Relaxed structures: Nb6PtAg

In Nb6PtAg, one Ag atom in 4 was replaced by Li or Au. All runs used one cell of 32 atoms, in which the atoms and the lattice relaxed.

Nb6PtAg (Pm-3), relaxed in SG4 (VASP):
{"group": "Pm-3", "cell": {"a": 5.152}, "sites": [["Ag", "1b", 0.5, 0.5, 0.5], ["Nb", "6f", 0, 0.5, 0.2452], ["Pt", "1a", 0, 0, 0]]}

Nb6PtAg (Pm-3), relaxed in r2SCAN+rVV10 (our DFT code):
{"group": "Pm-3", "cell": {"a": 5.181}, "sites": [["Ag", "1b", 0.5, 0.5, 0.5], ["Nb", "6f", 0, 0.5, 0.2454], ["Pt", "1a", 0, 0, 0]]}

Nb6PtAg (Pm-3), relaxed in HSE06 (our DFT code):
{"group": "Pm-3", "cell": {"a": 5.179}, "sites": [["Ag", "1b", 0.5, 0.5, 0.5], ["Nb", "6f", 0, 0.5, 0.2457], ["Pt", "1a", 0, 0, 0]]}

Nb6PtAg (Pm-3), relaxed in HSE12 (our DFT code):
{"group": "Pm-3", "cell": {"a": 5.177}, "sites": [["Ag", "1b", 0.5, 0.5, 0.5], ["Nb", "6f", 0, 0.5, 0.2463], ["Pt", "1a", 0, 0, 0]]}

Li substituting for Ag in Nb6PtAg (Pm-3), 1 in 4, relaxed in r2SCAN (our DFT code):
{"group": "Im-3", "cell": {"a": 10.373}, "sites": [["Ag", "6b", 0, 0, 0.5], ["Li", "2a", 0, 0, 0], ["Nb", "24g", 0, 0.1272, 0.2455], ["Nb", "24g", 0, 0.3733, 0.2516], ["Pt", "8c", 0.25, 0.25, 0.25]]}

Li substituting for Ag in Nb6PtAg (Pm-3), 1 in 4, relaxed in PBEsol (our DFT code):
{"group": "Im-3", "cell": {"a": 10.29}, "sites": [["Ag", "6b", 0, 0, 0.5], ["Li", "2a", 0, 0, 0], ["Nb", "24g", 0, 0.1272, 0.2462], ["Nb", "24g", 0, 0.373, 0.2514], ["Pt", "8c", 0.25, 0.25, 0.25]]}

Li substituting for Ag in Nb6PtAg (Pm-3), 1 in 4, relaxed in SG4 (VASP):
{"group": "Im-3", "cell": {"a": 10.286}, "sites": [["Ag", "6b", 0, 0, 0.5], ["Li", "2a", 0, 0, 0], ["Nb", "24g", 0, 0.1272, 0.2464], ["Nb", "24g", 0, 0.373, 0.2513], ["Pt", "8c", 0.25, 0.25, 0.25]]}

Li substituting for Ag in Nb6PtAg (Pm-3), 1 in 4, relaxed in r2SCAN+rVV10 (our DFT code):
{"group": "Im-3", "cell": {"a": 10.343}, "sites": [["Ag", "6b", 0, 0, 0.5], ["Li", "2a", 0, 0, 0], ["Nb", "24g", 0, 0.1271, 0.2457], ["Nb", "24g", 0, 0.3733, 0.2516], ["Pt", "8c", 0.25, 0.25, 0.25]]}

Li substituting for Ag in Nb6PtAg (Pm-3), 1 in 4, relaxed in HSE06 (our DFT code):
{"group": "Im-3", "cell": {"a": 10.336}, "sites": [["Ag", "6b", 0, 0, 0.5], ["Li", "2a", 0, 0, 0], ["Nb", "24g", 0, 0.1274, 0.2437], ["Nb", "24g", 0, 0.3738, 0.2522], ["Pt", "8c", 0.25, 0.25, 0.25]]}

Au substituting for Ag in Nb6PtAg (Pm-3), 1 in 4, relaxed in r2SCAN (our DFT code):
{"group": "Im-3", "cell": {"a": 10.391}, "sites": [["Ag", "6b", 0, 0, 0.5], ["Au", "2a", 0, 0, 0], ["Nb", "24g", 0, 0.127, 0.25], ["Nb", "24g", 0, 0.3724, 0.2496], ["Pt", "8c", 0.25, 0.25, 0.25]]}

Au substituting for Ag in Nb6PtAg (Pm-3), 1 in 4, relaxed in PBEsol (our DFT code):
{"group": "Im-3", "cell": {"a": 10.309}, "sites": [["Ag", "6b", 0, 0, 0.5], ["Au", "2a", 0, 0, 0], ["Nb", "24g", 0, 0.1272, 0.2499], ["Nb", "24g", 0, 0.3725, 0.2497], ["Pt", "8c", 0.25, 0.25, 0.25]]}

Au substituting for Ag in Nb6PtAg (Pm-3), 1 in 4, relaxed in SG4 (VASP):
{"group": "Im-3", "cell": {"a": 10.304}, "sites": [["Ag", "6b", 0, 0, 0.5], ["Au", "2a", 0, 0, 0], ["Nb", "24g", 0, 0.1271, 0.2498], ["Nb", "24g", 0, 0.3725, 0.2497], ["Pt", "8c", 0.25, 0.25, 0.25]]}

Au substituting for Ag in Nb6PtAg (Pm-3), 1 in 4, relaxed in r2SCAN+rVV10 (our DFT code):
{"group": "Im-3", "cell": {"a": 10.361}, "sites": [["Ag", "6b", 0, 0, 0.5], ["Au", "2a", 0, 0, 0], ["Nb", "24g", 0, 0.127, 0.2501], ["Nb", "24g", 0, 0.3725, 0.2496], ["Pt", "8c", 0.25, 0.25, 0.25]]}

Au substituting for Ag in Nb6PtAg (Pm-3), 1 in 4, relaxed in HSE06 (our DFT code):
{"group": "Im-3", "cell": {"a": 10.356}, "sites": [["Ag", "6b", 0, 0, 0.5], ["Au", "2a", 0, 0, 0], ["Nb", "24g", 0, 0.1267, 0.25], ["Nb", "24g", 0, 0.3725, 0.2494], ["Pt", "8c", 0.25, 0.25, 0.25]]}

Au substituting for Ag in Nb6PtAg (Pm-3), 1 in 4, relaxed in HSE12 (our DFT code):
{"group": "Im-3", "cell": {"a": 10.352}, "sites": [["Ag", "6b", 0, 0, 0.5], ["Au", "2a", 0, 0, 0], ["Nb", "24g", 0, 0.1263, 0.2502], ["Nb", "24g", 0, 0.3727, 0.2494], ["Pt", "8c", 0.25, 0.25, 0.25]]}
